Relaxed point defects in SrSI (C2/m)

Each is one defect in a periodic cell, named by the atoms that it adds and removes. Nearby atoms may have rearranged, and its site needn't be the most stable one. Unless it was free, the lattice is the bulk crystal's, which may come from another functional.

P in place of one S atom (I16PS15Sr16, charge +1), relaxed in r2SCAN+rVV10:
48
Lattice="-4.8637 0 -10.6388 7.7767 -10.3464 0.0532 -7.7767 -10.3464 -0.0532" pbc="T T T"
I -3.093 -2.959 -9.186
Sr 3.377 -10.42 -9.119
I -3.218 -17.814 -9.02
I 0.209 -10.347 -9.018
I -7.286 -15.368 -8.922
I -3.384 -12.883 -8.941
I -3.434 -7.706 -8.931
I -7.125 -4.944 -8.946
I -7.48 -10.324 -8.784
Sr -8.241 -7.52 -7.338
Sr -4.521 -15.402 -7.154
Sr -4.499 -10.326 -7.216
Sr -0.592 -7.682 -7.234
Sr -0.653 -12.863 -7.102
Sr -4.39 -5.145 -7.134
Sr -8.472 -12.867 -7.005
S 2.179 -7.66 -6.218
S 2.369 -12.674 -6.117
S -5.558 -7.728 -6.085
S -1.698 -15.458 -6.028
S -5.613 -12.87 -6.003
P 3.229 -10.737 -5.963
S -1.772 -10.292 -6.025
S -1.687 -5.146 -5.955
S -2.559 -0.606 -5.154
S -7.03 -7.828 -4.556
S 0.826 -7.713 -4.591
S 0.933 -12.998 -4.516
S -3.107 -15.604 -4.437
S -6.965 -12.909 -4.377
S -3.144 -10.344 -4.414
S -3.109 -5.096 -4.375
Sr 3.605 -8.059 -3.646
Sr -8.071 -10.371 -3.364
Sr -0.248 -10.32 -3.424
Sr -0.343 -15.559 -3.293
Sr -4.177 -13.007 -3.269
Sr -4.199 -7.714 -3.337
Sr -0.275 -5.231 -3.257
Sr 3.642 -12.811 -3.216
I 2.607 -5.455 -1.712
I -1.491 -18.24 -1.614
I 2.469 -15.457 -1.574
I -1.347 -12.896 -1.634
I 2.464 -10.275 -1.558
I -1.429 -7.817 -1.574
I -5.351 -10.316 -1.485
I -1.321 -2.513 -1.458

P in place of one S atom (I16PS15Sr16, charge +3), loosely relaxed in r2SCAN+rVV10:
48
Lattice="-4.8637 0 -10.6388 7.7767 -10.3464 0.0532 -7.7767 -10.3464 -0.0532" pbc="T T T"
I -3.115 -17.639 -9.205
I -3.159 -3.055 -9.164
I -3.549 -13.057 -8.971
Sr -11.714 -10.35 -8.999
I -3.547 -7.68 -8.971
I -7.179 -15.775 -8.924
I -7.532 -10.359 -8.922
I -7.186 -4.954 -8.928
I 0.576 -10.363 -8.782
Sr -8.334 -13.136 -7.297
Sr -0.824 -12.89 -7.25
Sr -4.611 -10.368 -7.327
Sr -8.324 -7.58 -7.278
Sr -0.825 -7.84 -7.245
Sr -4.491 -15.588 -7.101
Sr -4.493 -5.154 -7.107
S -9.99 -10.293 -6.254
S -5.601 -12.973 -6.148
S -5.587 -7.754 -6.139
S -1.902 -10.368 -6.033
S -1.754 -15.447 -5.868
S 3.003 -12.047 -5.896
S 2.91 -8.527 -5.949
S -1.751 -5.267 -5.884
P 3.83 -10.253 -5.018
S 1.236 -12.596 -4.937
S 1.178 -8.046 -4.888
S -7.028 -12.892 -4.585
S -7.008 -7.789 -4.568
S -3.302 -10.347 -4.458
S -3.262 -15.643 -4.378
S -3.254 -5.042 -4.394
Sr -8.07 -10.339 -3.603
Sr -4.257 -12.969 -3.372
Sr -0.409 -10.358 -3.438
Sr -4.241 -7.715 -3.366
Sr -0.524 -15.738 -3.172
Sr -0.501 -4.968 -3.198
Sr 3.391 -12.879 -2.883
Sr 3.366 -7.801 -2.869
I -1.397 -12.958 -1.75
I -1.382 -7.74 -1.762
I -1.493 -18.413 -1.558
I 2.293 -15.551 -1.586
I -5.455 -10.342 -1.565
I 2.304 -5.137 -1.583
I -1.473 -2.289 -1.566
I 2.133 -10.351 -1.298

P in place of one S atom (I16PS15Sr16, atomic moments summing to 0.5 μB), relaxed in r2SCAN+rVV10:
48
Lattice="-4.8637 0 -10.6388 7.7767 -10.3464 0.0532 -7.7767 -10.3464 -0.0532" pbc="T T T"
I -7.216 -10.345 -9.083
I -3.382 -18.175 -8.957
I -7.285 -15.541 -8.997
I -3.421 -12.991 -8.988
I 0.447 -10.363 -8.968
I -3.354 -7.767 -8.981
I -7.292 -5.201 -9.033
I -3.389 -2.606 -9.017
Sr -8.355 -12.909 -7.329
Sr -4.47 -10.368 -7.27
Sr -8.357 -7.809 -7.3
Sr -4.489 -5.188 -7.278
Sr -4.502 -15.578 -7.23
Sr -0.656 -12.976 -7.241
Sr 3.233 -10.433 -7.228
Sr -0.583 -7.768 -7.181
S -1.745 -15.572 -6.086
S 2.093 -12.997 -6.094
S -5.604 -12.943 -6.139
S -9.51 -10.372 -6.138
S -1.717 -10.359 -6.097
S -5.588 -7.773 -6.149
S -1.72 -5.152 -6.115
S 2.201 -7.821 -6.008
S -7.024 -12.866 -4.561
S -6.99 -7.725 -4.562
S -3.145 -15.528 -4.491
S 0.697 -12.937 -4.5
S -3.125 -10.333 -4.508
P 4.626 -10.28 -4.49
S -3.136 -5.142 -4.531
S 0.774 -7.736 -4.443
Sr -0.375 -15.518 -3.355
Sr -4.254 -12.911 -3.398
Sr -8.112 -10.246 -3.383
Sr -4.229 -7.735 -3.395
Sr -0.372 -5.108 -3.378
Sr 3.432 -12.93 -3.342
Sr -0.366 -10.327 -3.34
Sr 3.504 -7.718 -3.168
I -1.519 -2.507 -1.671
I 2.418 -15.525 -1.588
I -1.471 -12.937 -1.626
I -5.321 -10.32 -1.634
I -1.45 -7.705 -1.631
I 2.387 -5.091 -1.561
I -1.427 -18.046 -1.544
I 2.369 -10.365 -1.518

P in place of one S atom (I16PS15Sr16, charge +2, atomic moments summing to 0.5 μB), loosely relaxed in r2SCAN+rVV10:
48
Lattice="-4.8637 0 -10.6388 7.7767 -10.3464 0.0532 -7.7767 -10.3464 -0.0532" pbc="T T T"
Sr 3.082 -10.465 -9.76
I -3.111 -2.814 -9.152
I 0.053 -10.313 -8.966
I -7.077 -4.817 -8.999
I -7.231 -15.567 -8.933
I -3.425 -13.006 -8.913
I -3.349 -7.689 -8.941
I -3.276 -18.148 -8.776
I -7.387 -10.328 -8.776
Sr -8.122 -7.458 -7.48
Sr -4.435 -10.339 -7.276
Sr -8.331 -12.979 -7.16
Sr -4.333 -5.122 -7.201
Sr -4.503 -15.594 -7.111
Sr -0.722 -12.862 -7.083
Sr -0.589 -7.715 -7.075
P 3.409 -10.894 -6.288
S -5.47 -7.699 -6.171
S -5.516 -12.948 -6.085
S 2.261 -12.72 -6.133
S -1.665 -15.487 -6.017
S -1.767 -10.292 -5.969
S 2.166 -7.881 -5.902
S -1.674 -5.134 -5.936
S -2.631 -0.899 -5.253
S -6.963 -7.759 -4.661
S -6.912 -12.915 -4.489
S 0.916 -12.833 -4.468
S -3.046 -15.58 -4.415
S -3.181 -10.301 -4.401
S 0.74 -7.674 -4.357
S -3.103 -5.056 -4.378
Sr -7.983 -10.328 -3.658
Sr -4.131 -12.965 -3.351
Sr -4.181 -7.658 -3.375
Sr -0.285 -15.562 -3.295
Sr -0.378 -10.241 -3.263
Sr 3.49 -7.76 -3.253
Sr -0.315 -5.121 -3.19
Sr 3.577 -12.9 -3.113
I -1.37 -18.36 -1.621
I -1.33 -12.937 -1.634
I -5.323 -10.293 -1.634
I 2.448 -10.304 -1.555
I 2.547 -5.181 -1.551
I 2.44 -15.535 -1.48
I -1.503 -7.698 -1.465
I -1.302 -2.295 -1.513

P in place of one S atom (I32PS31Sr32, charge -1), relaxed in r2SCAN+rVV10:
96
Lattice="-15.5534 0 -0.1065 -4.8637 10.3464 -10.6388 -4.8637 -10.3464 -10.6388" pbc="T T T"
I -19.813 -0.002 -19.835
I -12.163 -0.001 -19.654
Sr -21.041 -2.502 -17.991
Sr -17.137 -0.002 -17.957
Sr -21.041 2.497 -17.99
Sr -13.255 -2.587 -17.935
Sr -13.258 2.585 -17.934
Sr -9.339 0 -17.825
S -22.084 -0.002 -16.902
S -18.258 -2.581 -16.832
S -10.528 -2.626 -16.798
S -14.371 -0.001 -16.807
S -18.255 2.579 -16.833
S -10.533 2.628 -16.796
S -15.78 -5.17 -15.211
S -7.991 -5.163 -15.177
S -19.652 -2.587 -15.233
S -11.902 -2.591 -15.186
S -15.766 0 -15.207
P -7.996 0.004 -15.174
S -19.65 2.59 -15.235
S -11.906 2.594 -15.184
S -15.781 5.174 -15.21
S -7.991 5.167 -15.177
Sr -12.997 -5.154 -14.068
Sr -20.789 -5.15 -14.122
Sr -16.905 -2.573 -14.082
Sr -20.857 0.004 -14.11
Sr -12.984 0.001 -14.062
Sr -16.904 2.576 -14.083
Sr -20.788 5.155 -14.125
Sr -13 5.16 -14.066
Sr -9.09 -2.513 -14.045
Sr -9.092 2.52 -14.046
I -17.989 -5.18 -12.351
I -17.989 5.185 -12.354
I -6.324 -7.754 -12.277
I -14.096 -7.747 -12.347
I -10.215 -5.185 -12.309
I -14.111 -2.586 -12.319
I -17.985 0.003 -12.339
I -14.113 2.59 -12.32
I -10.218 5.192 -12.308
I -14.099 7.754 -12.346
I -6.322 7.761 -12.276
I -6.296 -2.633 -12.222
I -10.29 0.004 -12.215
I -6.3 2.643 -12.221
I -18.974 -7.766 -9.118
I -11.182 -7.759 -9.066
I -15.07 -5.19 -9.082
I -18.947 -2.589 -9.114
I -15.071 -0.002 -9.073
I -18.946 2.585 -9.115
I -15.067 5.182 -9.084
I -18.973 7.759 -9.119
I -11.181 7.754 -9.064
I -7.301 -5.17 -9.037
I -11.188 -2.603 -9.047
I -7.291 -0.001 -9.034
I -11.188 2.601 -9.048
I -7.299 5.166 -9.038
Sr -12.288 -5.192 -7.317
Sr -4.489 -5.195 -7.276
Sr -16.163 -2.606 -7.349
Sr -8.385 -2.595 -7.302
Sr -12.275 -0.001 -7.328
Sr -4.492 -0.001 -7.273
Sr -16.162 2.603 -7.348
Sr -8.385 2.592 -7.302
Sr -12.288 5.189 -7.315
Sr -4.488 5.192 -7.277
S -17.271 -5.194 -6.236
S -9.518 -5.168 -6.168
S -13.396 -2.587 -6.196
S -5.613 -2.591 -6.153
S -17.277 -0.001 -6.226
S -9.505 0 -6.173
S -13.396 2.587 -6.195
S -5.612 2.591 -6.154
S -17.27 5.192 -6.236
S -9.516 5.168 -6.169
S -14.803 -2.586 -4.604
S -7.019 -2.587 -4.562
S -10.91 0.002 -4.581
S -14.803 2.59 -4.603
S -7.018 2.591 -4.563
S -3.134 0.001 -4.53
Sr -12.034 -2.588 -3.453
Sr -15.925 0.003 -3.477
Sr -12.033 2.593 -3.453
Sr -4.247 -2.601 -3.41
Sr -8.135 0.003 -3.43
Sr -4.247 2.606 -3.41
I -13.125 0.003 -1.722
I -5.342 0.003 -1.68

N in place of one S atom (I16NS15Sr16, charge -1), loosely relaxed in r2SCAN+rVV10:
48
Lattice="-4.8637 0 -10.6388 7.7767 -10.3464 0.0532 -7.7767 -10.3464 -0.0532" pbc="T T T"
I -3.417 -18.102 -9
I -7.291 -15.49 -9
I -3.408 -12.932 -8.964
I -7.263 -10.351 -9.045
I -3.416 -7.766 -8.963
I -7.291 -5.212 -8.997
I -3.417 -2.594 -9.002
I 0.527 -10.349 -8.928
Sr -4.485 -15.519 -7.239
Sr -8.436 -12.85 -7.242
Sr -0.604 -12.931 -7.238
Sr -4.529 -10.351 -7.219
Sr -8.437 -7.855 -7.242
Sr -0.609 -7.769 -7.238
Sr -4.487 -5.178 -7.241
Sr 3.36 -10.346 -7.024
S -1.701 -15.535 -6.12
S -5.645 -12.948 -6.106
S 2.151 -12.936 -6.133
S -1.764 -10.351 -6.09
S -5.647 -7.753 -6.108
S 2.146 -7.76 -6.13
S -1.704 -5.166 -6.12
S -9.631 -10.356 -5.988
N 4.728 -10.333 -4.564
S -3.121 -15.613 -4.524
S -7.049 -12.935 -4.512
S 0.788 -12.884 -4.509
S -3.173 -10.343 -4.492
S -7.051 -7.752 -4.514
S 0.782 -7.801 -4.508
S -3.124 -5.071 -4.525
Sr 3.731 -12.503 -3.596
Sr 3.727 -8.177 -3.589
Sr -8.351 -10.341 -3.476
Sr -0.341 -15.483 -3.382
Sr -4.292 -12.991 -3.368
Sr -0.397 -10.343 -3.36
Sr -4.293 -7.694 -3.37
Sr -0.343 -5.203 -3.383
I 2.503 -15.328 -1.73
I -5.43 -10.342 -1.73
I 2.504 -5.36 -1.729
I -1.465 -18.089 -1.628
I -1.49 -12.94 -1.641
I 2.363 -10.344 -1.556
I -1.493 -7.751 -1.64
I -1.468 -2.596 -1.632

N in place of one S atom (I16NS15Sr16, charge +1, atomic moments summing to 1.2 μB), loosely relaxed in r2SCAN+rVV10:
48
Lattice="-4.8637 0 -10.6388 7.7767 -10.3464 0.0532 -7.7767 -10.3464 -0.0532" pbc="T T T"
I -7.231 -15.62 -9.096
I -7.242 -5.101 -9.075
I -3.439 -12.985 -9.009
I 0.347 -10.351 -9.043
I -3.455 -7.712 -9.013
I -3.32 -18.201 -8.945
I -7.345 -10.351 -8.875
I -3.333 -2.483 -8.932
Sr -8.255 -13.075 -7.371
Sr -4.467 -15.584 -7.276
Sr -0.673 -12.938 -7.253
Sr -4.473 -10.349 -7.295
Sr 3.048 -10.328 -7.295
Sr -0.689 -7.765 -7.263
Sr -8.263 -7.647 -7.347
Sr -4.476 -5.108 -7.27
S -5.537 -12.962 -6.153
S -1.707 -15.542 -6.109
S 2.104 -12.886 -6.091
S -1.755 -10.353 -6.117
S 2.076 -7.782 -6.103
S -5.543 -7.736 -6.141
S -1.712 -5.162 -6.115
S -9.809 -10.432 -5.563
N 4.314 -10.26 -4.809
S -6.986 -12.847 -4.602
S -6.989 -7.843 -4.584
S -3.125 -15.633 -4.528
S 0.701 -12.911 -4.499
S -3.153 -10.343 -4.515
S 0.685 -7.771 -4.502
S -3.123 -5.053 -4.53
Sr -0.349 -15.564 -3.369
Sr -4.174 -13.009 -3.42
Sr 3.489 -12.741 -3.423
Sr 3.474 -7.946 -3.436
Sr -4.172 -7.677 -3.414
Sr -0.345 -5.122 -3.377
Sr -0.436 -10.343 -3.325
Sr -7.761 -10.351 -3.102
I -1.523 -18.212 -1.715
I 2.473 -15.415 -1.68
I 2.467 -5.265 -1.684
I -1.521 -2.484 -1.692
I -1.44 -12.984 -1.629
I -5.013 -10.347 -1.557
I 2.341 -10.343 -1.568
I -1.437 -7.7 -1.624

N in place of one S atom (I16NS15Sr16, atomic moments summing to 0.6 μB), loosely relaxed in r2SCAN+rVV10:
48
Lattice="-4.8637 0 -10.6388 7.7767 -10.3464 0.0532 -7.7767 -10.3464 -0.0532" pbc="T T T"
I -3.373 -18.13 -8.989
I -7.262 -15.563 -9.022
I -3.421 -12.946 -8.973
I 0.5 -10.352 -8.955
I -7.325 -10.349 -8.975
I -3.417 -7.756 -8.973
I -7.265 -5.146 -9.026
I -3.378 -2.583 -9.001
Sr -8.364 -12.974 -7.313
Sr -8.356 -7.728 -7.303
Sr -4.477 -5.16 -7.251
Sr -4.477 -15.546 -7.247
Sr -0.624 -12.916 -7.237
Sr -4.519 -10.352 -7.241
Sr -0.62 -7.789 -7.235
Sr 3.292 -10.358 -7.145
S -1.706 -15.514 -6.11
S -5.622 -12.96 -6.124
S 2.155 -12.912 -6.104
S -1.77 -10.351 -6.081
S 2.161 -7.799 -6.104
S -5.614 -7.742 -6.121
S -1.707 -5.189 -6.112
S -9.698 -10.351 -5.935
S -7.054 -12.923 -4.553
N 4.731 -10.337 -4.602
S -3.125 -15.611 -4.519
S 0.772 -12.874 -4.499
S -3.187 -10.341 -4.493
S 0.775 -7.808 -4.5
S -7.041 -7.749 -4.546
S -3.124 -5.071 -4.523
Sr 3.63 -12.614 -3.493
Sr 3.637 -8.07 -3.489
Sr -0.347 -15.485 -3.372
Sr -4.283 -12.988 -3.376
Sr -8.223 -10.333 -3.44
Sr -4.274 -7.691 -3.371
Sr -0.348 -5.193 -3.375
Sr -0.427 -10.34 -3.336
I -1.464 -18.123 -1.651
I 2.5 -15.33 -1.715
I -5.396 -10.337 -1.71
I 2.498 -5.355 -1.717
I -1.475 -2.551 -1.658
I -1.5 -12.943 -1.63
I 2.356 -10.34 -1.556
I -1.494 -7.745 -1.628

Se in place of one I atom (I15S16SeSr16, charge -1), loosely relaxed in r2SCAN+rVV10:
48
Lattice="-4.8637 0 -10.6388 7.7767 -10.3464 0.0532 -7.7767 -10.3464 -0.0532" pbc="T T T"
I -7.058 -10.356 -9.22
I -3.332 -12.918 -9.061
I -3.331 -7.786 -9.062
I -3.456 -18.186 -8.966
I -7.308 -15.426 -9.023
I -7.304 -5.277 -9.024
I -3.457 -2.526 -8.955
I 0.57 -10.357 -8.916
Sr -4.482 -15.51 -7.304
Sr -0.57 -12.992 -7.256
Sr -8.396 -12.726 -7.318
Sr -4.414 -10.354 -7.268
Sr -8.396 -7.982 -7.322
Sr -0.57 -7.72 -7.258
Sr -4.487 -5.2 -7.304
Sr 3.322 -10.355 -6.922
S -1.725 -15.6 -6.156
S -5.601 -12.906 -6.169
S -5.605 -7.802 -6.168
S -1.728 -5.11 -6.159
S 2.152 -13.019 -6.061
S -9.5 -10.354 -6.129
S -1.621 -10.354 -6.14
S 2.154 -7.69 -6.066
S -3.13 -15.483 -4.563
S -6.991 -12.894 -4.572
S -6.994 -7.793 -4.571
S -3.132 -5.207 -4.564
S 0.713 -13.018 -4.498
S -3.022 -10.342 -4.543
S 0.716 -7.673 -4.502
S 4.099 -10.347 -3.913
Sr -8.392 -10.343 -3.48
Sr -0.381 -15.589 -3.418
Sr -4.232 -12.877 -3.437
Sr -0.189 -10.343 -3.375
Sr -4.235 -7.81 -3.435
Sr -0.379 -5.1 -3.425
Sr 3.42 -13.068 -3.222
Sr 3.421 -7.623 -3.223
Se 2.63 -10.345 -2.039
I -1.419 -12.965 -1.697
I -5.442 -10.344 -1.719
I -1.421 -7.723 -1.697
I -1.507 -18.063 -1.607
I 2.363 -15.673 -1.563
I 2.368 -5.013 -1.562
I -1.509 -2.631 -1.609

Se in place of one I atom (I15S16SeSr16, charge +1), loosely relaxed in r2SCAN+rVV10:
48
Lattice="-4.8637 0 -10.6388 7.7767 -10.3464 0.0532 -7.7767 -10.3464 -0.0532" pbc="T T T"
I -3.416 -12.872 -9.059
I -7.334 -15.469 -9.035
I -7.275 -10.328 -9.017
I 0.407 -10.322 -9.002
I -3.397 -7.807 -9.031
I -7.324 -5.262 -9.033
I -3.475 -18.187 -8.904
I -3.534 -2.527 -8.924
Sr -4.521 -15.465 -7.314
Sr -0.626 -12.966 -7.287
Sr -8.452 -12.877 -7.31
Sr -8.397 -7.797 -7.258
Sr -4.525 -5.217 -7.285
Sr -4.537 -10.347 -7.245
Sr -0.618 -7.719 -7.228
Sr 3.042 -10.347 -7.077
S -1.712 -15.528 -6.171
S -9.71 -10.349 -6.241
S -1.718 -10.344 -6.153
S -5.715 -12.885 -6.065
S -1.718 -5.155 -6.122
S 2.084 -13.022 -6.034
S -5.665 -7.801 -6.05
S 2.134 -7.649 -6.022
S -3.093 -15.343 -4.586
S 0.662 -13.019 -4.46
S -7.115 -12.783 -4.477
S -3.097 -10.33 -4.539
S -7.073 -7.879 -4.467
S -3.122 -5.258 -4.544
S 0.764 -7.712 -4.405
S 5.242 -11.05 -4.296
Se 3.195 -10.237 -3.759
Sr -0.374 -10.375 -3.454
Sr -0.385 -15.578 -3.362
Sr -4.248 -12.86 -3.398
Sr -4.219 -7.783 -3.371
Sr 3.382 -13.254 -3.279
Sr 3.464 -7.297 -3.257
Sr -0.408 -5.089 -3.336
Sr -7.9 -10.329 -2.836
I -1.612 -18.052 -1.574
I -1.423 -12.921 -1.627
I -1.379 -7.792 -1.641
I 2.321 -15.703 -1.487
I -5.051 -10.335 -1.472
I 2.314 -4.92 -1.471
I -1.631 -2.633 -1.492

Se in place of one I atom (I15S16SeSr16, atomic moments summing to 0.6 μB), loosely relaxed in r2SCAN+rVV10:
48
Lattice="-4.8637 0 -10.6388 7.7767 -10.3464 0.0532 -7.7767 -10.3464 -0.0532" pbc="T T T"
I -7.136 -10.36 -9.175
I -3.334 -12.919 -9.078
I -3.323 -7.798 -9.067
I -3.445 -18.171 -8.973
I -7.298 -15.468 -8.999
I 0.52 -10.358 -8.964
I -7.302 -5.274 -9.016
I -3.442 -2.558 -8.986
Sr -4.472 -15.512 -7.302
Sr -0.582 -12.988 -7.263
Sr -8.409 -12.753 -7.292
Sr -4.447 -10.36 -7.306
Sr -8.408 -7.972 -7.297
Sr -4.481 -5.211 -7.3
Sr -0.577 -7.745 -7.247
Sr 3.303 -10.379 -7.095
S -1.7 -15.587 -6.162
S -5.603 -12.914 -6.169
S -5.603 -7.804 -6.171
S 2.159 -12.981 -6.051
S -1.672 -10.359 -6.141
S -1.702 -5.141 -6.14
S -9.596 -10.362 -6.047
S 2.184 -7.761 -6.013
S -3.102 -15.444 -4.574
S -6.995 -12.898 -4.575
S -3.091 -10.341 -4.56
S -6.993 -7.785 -4.576
S -3.118 -5.218 -4.559
S 0.725 -12.974 -4.49
S 0.77 -7.74 -4.451
S 4.163 -10.321 -3.884
Sr -0.358 -15.568 -3.412
Sr -4.248 -12.886 -3.425
Sr -0.37 -10.368 -3.381
Sr -8.253 -10.333 -3.449
Sr -4.245 -7.789 -3.422
Sr -0.371 -5.112 -3.397
Sr 3.449 -13.101 -3.277
Sr 3.516 -7.523 -3.239
Se 2.606 -10.267 -2.164
I -1.438 -12.974 -1.668
I -5.396 -10.341 -1.688
I -1.423 -7.734 -1.682
I -1.466 -18.067 -1.602
I 2.37 -15.644 -1.557
I -1.519 -2.594 -1.623
I 2.364 -5.018 -1.549

Si in place of one S atom (I16S15SiSr16, charge -2), loosely relaxed in r2SCAN+rVV10:
48
Lattice="-4.8637 0 -10.6388 7.7767 -10.3464 0.0532 -7.7767 -10.3464 -0.0532" pbc="T T T"
I -7.11 -10.342 -9.172
I -3.407 -18.07 -9.011
I -7.3 -15.48 -9.03
I -3.409 -12.979 -8.981
I 0.457 -10.349 -8.956
I -3.41 -7.724 -8.983
I -7.326 -5.267 -9.006
I -3.418 -2.634 -9.017
Sr -8.408 -12.864 -7.299
Sr -4.507 -10.351 -7.271
Sr -4.516 -15.531 -7.236
Sr -0.615 -12.979 -7.245
Sr 3.328 -10.345 -7.162
Sr -8.456 -7.885 -7.221
Sr -0.623 -7.724 -7.242
Sr -4.53 -5.179 -7.241
S -9.332 -10.403 -6.327
S -1.746 -15.552 -6.107
S 2.089 -13.009 -6.135
S -5.611 -12.93 -6.142
S -1.728 -10.352 -6.149
S -5.615 -7.778 -6.134
S 2.072 -7.681 -6.118
S -1.752 -5.143 -6.115
S -3.149 -15.511 -4.511
S 0.734 -12.968 -4.512
S -6.999 -12.934 -4.539
S -3.103 -10.341 -4.526
Si 4.687 -10.304 -4.544
S -7.004 -7.755 -4.53
S 0.702 -7.709 -4.506
S -3.156 -5.154 -4.515
Sr -0.375 -15.54 -3.38
Sr -4.257 -12.924 -3.404
Sr -8.217 -10.342 -3.416
Sr -0.286 -10.34 -3.425
Sr -4.257 -7.755 -3.402
Sr -0.381 -5.14 -3.383
Sr 3.555 -12.799 -3.346
Sr 3.541 -7.85 -3.35
I -1.452 -12.937 -1.679
I -5.319 -10.34 -1.651
I -1.464 -7.74 -1.675
I 2.433 -15.517 -1.617
I 2.428 -5.161 -1.613
I -1.418 -18.005 -1.532
I -1.411 -2.668 -1.529
I 2.292 -10.336 -1.444

Si in place of one S atom (I16S15SiSr16), relaxed in r2SCAN+rVV10:
48
Lattice="-4.8637 0 -10.6388 7.7767 -10.3464 0.0532 -7.7767 -10.3464 -0.0532" pbc="T T T"
I -3.131 -2.949 -9.261
I -3.221 -17.707 -9.238
I -7.197 -10.434 -9.207
I -7.147 -15.756 -9.051
I -3.617 -7.56 -8.874
I -3.541 -13.17 -8.806
I -7.366 -4.985 -8.805
I 0.386 -10.321 -8.718
Sr 3.654 -10.342 -8.355
Sr -8.225 -13.1 -7.394
Sr -4.581 -10.377 -7.303
Sr -8.455 -7.849 -7.287
Sr -0.861 -7.602 -7.121
Sr -4.615 -4.94 -7.078
Sr -0.863 -12.911 -7.008
Sr -4.768 -16.067 -6.771
S -9.46 -10.636 -6.432
S -5.691 -7.727 -6.155
S -5.541 -13.098 -6.129
S -1.88 -10.255 -6.081
S 3.102 -12.307 -5.993
S -1.958 -5.011 -5.95
S -1.854 -15.577 -5.888
S 3.337 -8.863 -5.819
Si 4.351 -10.547 -5.024
S 1.301 -12.424 -4.905
S 0.757 -7.219 -4.775
S -6.989 -13.019 -4.561
S -7.103 -7.884 -4.566
S -3.282 -10.254 -4.496
S -3.349 -5.023 -4.351
S -3.261 -15.607 -4.285
Sr -8.229 -10.506 -3.623
Sr -0.267 -9.808 -3.631
Sr -4.286 -12.909 -3.361
Sr -4.369 -7.714 -3.371
Sr -0.5 -5.157 -3.274
Sr -0.555 -15.824 -3.209
Sr 3.212 -7.789 -3.156
Sr 3.416 -12.774 -2.894
I -1.188 -12.766 -2.273
I -1.643 -18.466 -1.649
I 2.235 -15.484 -1.607
I -5.544 -10.34 -1.609
I -1.694 -7.687 -1.508
I 2.377 -5.13 -1.546
I -1.464 -2.465 -1.475
I 2.068 -10.218 -1.314

Si in place of one S atom (I16S15SiSr16, charge +2), relaxed in r2SCAN+rVV10:
48
Lattice="-4.8637 0 -10.6388 7.7767 -10.3464 0.0532 -7.7767 -10.3464 -0.0532" pbc="T T T"
I -3.13 -17.699 -9.231
I -3.146 -3.011 -9.23
I -7.346 -10.355 -9.077
I -7.229 -15.724 -8.906
I -3.571 -13.117 -8.911
I -3.576 -7.584 -8.904
I -7.227 -4.975 -8.906
I 0.399 -10.355 -8.804
Sr 3.664 -10.352 -8.669
Sr -8.354 -13 -7.305
Sr -4.589 -10.355 -7.312
Sr -8.344 -7.703 -7.307
Sr -0.846 -12.924 -7.187
Sr -0.847 -7.779 -7.191
Sr -4.537 -15.708 -7.058
Sr -4.537 -4.998 -7.048
S -9.882 -10.346 -6.356
S -5.603 -12.993 -6.144
S -5.596 -7.712 -6.144
S -1.899 -10.352 -6.025
S 2.933 -8.507 -5.968
S -1.788 -15.519 -5.894
S 2.965 -12.16 -5.939
S -1.787 -5.184 -5.886
Si 3.917 -10.323 -4.993
S 1.193 -12.647 -4.904
S 1.177 -8.031 -4.899
S -7.034 -12.877 -4.577
S -7.027 -7.804 -4.576
S -3.263 -15.648 -4.359
S -3.3 -10.342 -4.445
S -3.261 -5.03 -4.351
Sr -8.202 -10.339 -3.638
Sr -0.371 -10.343 -3.455
Sr -4.293 -12.955 -3.351
Sr -4.289 -7.726 -3.349
Sr -0.499 -15.72 -3.228
Sr -0.491 -4.968 -3.225
Sr 3.38 -12.799 -2.888
Sr 3.381 -7.876 -2.906
I -1.403 -12.956 -1.788
I -1.401 -7.729 -1.782
I -1.485 -18.361 -1.551
I 2.298 -15.5 -1.6
I -5.548 -10.343 -1.568
I 2.314 -5.179 -1.594
I -1.482 -2.322 -1.55
I 2.065 -10.331 -1.21

Si in place of one S atom (I16S15SiSr16, charge +4), loosely relaxed in r2SCAN+rVV10:
48
Lattice="-4.8637 0 -10.6388 7.7767 -10.3464 0.0532 -7.7767 -10.3464 -0.0532" pbc="T T T"
Sr 2.99 -10.35 -10.015
I -3.188 -7.897 -9.165
I -3.217 -12.854 -9.123
I 0.054 -10.368 -9.029
I -7.358 -10.344 -8.981
I -7.211 -15.75 -8.897
I -7.234 -4.99 -8.873
I -3.439 -18.147 -8.803
I -3.477 -2.538 -8.733
Sr -4.322 -5.393 -7.485
Sr -4.33 -15.365 -7.431
Sr -8.326 -13.005 -7.399
Sr -4.453 -10.357 -7.35
Sr -8.351 -7.725 -7.348
Sr -0.597 -12.855 -7.03
Sr -0.581 -7.874 -7.036
S -5.546 -12.925 -6.237
S -5.551 -7.795 -6.226
S -1.677 -15.49 -6.061
S -1.663 -5.233 -6.106
S -1.778 -10.356 -5.916
S -10.265 -10.328 -5.634
S 2.46 -12.209 -5.514
S 2.482 -8.412 -5.496
Si 3.352 -10.318 -4.894
S -6.987 -12.9 -4.698
S -6.971 -7.773 -4.67
S -3.162 -15.533 -4.556
S -3.157 -5.157 -4.612
S -3.24 -10.336 -4.403
S 0.877 -12.732 -4.227
S 0.877 -7.925 -4.219
Sr -8.008 -10.339 -3.687
Sr -4.231 -12.959 -3.457
Sr -0.35 -15.586 -3.362
Sr -4.225 -7.709 -3.445
Sr -0.354 -5.083 -3.393
Sr -0.631 -10.339 -3.044
Sr 3.505 -13.457 -2.847
Sr 3.479 -7.207 -2.759
I 2.901 -10.345 -2.292
I -5.312 -10.34 -1.69
I -1.345 -18.313 -1.609
I -1.503 -13.102 -1.565
I -1.486 -7.562 -1.579
I -1.352 -2.373 -1.615
I 2.218 -15.888 -1.35
I 2.181 -4.724 -1.327
